Relaxed structures: Fd-3m Si(110) on Pnma GeSe(001)

2 cells of Si(110) on 1 of GeSe(001), with [1-10] along [010]; the film is strained by +0.4% and −1.4% in the plane and +0.2% along its normal. The learned potential PET-MAD placed the film on the substrate, for up to three pairs of terminations. DFT then relaxed up to 6 Å on each side of the interface, with the rest of the substrate held and the rest of the film rigid, and the same atoms of each slab alone.

The strained slab of Fd-3m Si(110) alone (H4Si48), relaxed in r2SCAN+rVV10:
52
Lattice="3.7854 0 0 0 10.9043 0 0 0 35.84" pbc="T T F"
Si 0.941 3.245 6.633
Si 0.941 8.697 6.633
Si 2.834 2.1 7.345
Si 2.834 7.552 7.345
Si 0.942 4.39 8.724
Si 0.942 9.842 8.724
Si 2.834 0.302 8.788
Si 2.834 5.754 8.788
Si 2.834 1.697 10.713
Si 0.942 3.079 10.687
Si 2.834 7.149 10.713
Si 0.942 8.531 10.687
Si 2.835 0.333 12.633
Si 0.941 4.411 12.632
Si 2.835 5.785 12.633
Si 0.941 9.863 12.632
Si 2.833 1.685 14.557
Si 0.943 3.059 14.557
Si 2.833 7.137 14.557
Si 0.943 8.511 14.557
Si 2.835 0.333 16.482
Si 0.941 4.411 16.481
Si 2.835 5.785 16.482
Si 0.941 9.863 16.481
Si 2.833 1.685 18.406
Si 0.943 3.059 18.406
Si 2.833 7.137 18.406
Si 0.943 8.511 18.406
Si 2.835 0.333 20.331
Si 0.941 4.411 20.33
Si 2.835 5.785 20.331
Si 0.941 9.863 20.33
Si 2.833 1.685 22.255
Si 0.943 3.059 22.255
Si 2.833 7.137 22.255
Si 0.943 8.511 22.255
Si 2.837 0.333 24.173
Si 0.943 4.415 24.17
Si 2.837 5.785 24.173
Si 0.943 9.867 24.17
Si 2.841 1.692 26.087
Si 0.949 3.064 26.088
Si 2.841 7.144 26.087
Si 0.949 8.516 26.088
Si 2.842 0.33 27.991
Si 0.949 4.43 27.991
Si 2.842 5.782 27.991
Si 0.949 9.882 27.991
H 2.842 1.199 29.207
H 0.954 3.56 29.206
H 2.842 6.651 29.207
H 0.954 9.012 29.206
